Relaxed crystal structures

NdNiBr (P-3m1), relaxed in r2SCAN+rVV10:
{"group": "P-3m1", "cell": {"a": 4.027, "c": 10.798}, "sites": [["Nd", "2c", 0, 0, 0.1758], ["Ni", "2d", "1/3", "2/3", 0.0165], ["Br", "2d", "1/3", "2/3", 0.6434]]}

NdPdCl (P-3m1), relaxed in r2SCAN+rVV10:
{"group": "P-3m1", "cell": {"a": 4.225, "c": 10.115}, "sites": [["Nd", "2c", 0, 0, 0.2005], ["Pd", "2d", "1/3", "2/3", 0.0444], ["Cl", "2d", "1/3", "2/3", 0.6372]]}

NdPtI (P-3m1), relaxed in r2SCAN+rVV10:
{"group": "P-3m1", "cell": {"a": 4.339, "c": 11.509}, "sites": [["Nd", "2c", 0, 0, 0.1698], ["Pt", "2d", "1/3", "2/3", 0.0358], ["I", "2d", "1/3", "2/3", 0.6469]]}

LaNiCl (P-3m1), relaxed in r2SCAN+rVV10:
{"group": "P-3m1", "cell": {"a": 4.092, "c": 10.223}, "sites": [["La", "2c", 0, 0, 0.1875], ["Ni", "2d", "1/3", "2/3", 0.0221], ["Cl", "2d", "1/3", "2/3", 0.6393]]}

NdPdBr (P-3m1), relaxed in r2SCAN+rVV10:
{"group": "P-3m1", "cell": {"a": 4.271, "c": 10.662}, "sites": [["Nd", "2c", 0, 0, 0.186], ["Pd", "2d", "1/3", "2/3", 0.0392], ["Br", "2d", "1/3", "2/3", 0.6414]]}

NdNiCl (P-3m1), relaxed in r2SCAN+rVV10:
{"group": "P-3m1", "cell": {"a": 3.995, "c": 10.217}, "sites": [["Nd", "2c", 0, 0, 0.1876], ["Ni", "2d", "1/3", "2/3", 0.0191], ["Cl", "2d", "1/3", "2/3", 0.6404]]}

NdPdI (P-3m1), relaxed in r2SCAN+rVV10:
{"group": "P-3m1", "cell": {"a": 4.348, "c": 11.409}, "sites": [["Nd", "2c", 0, 0, 0.1678], ["Pd", "2d", "1/3", "2/3", 0.0318], ["I", "2d", "1/3", "2/3", 0.648]]}
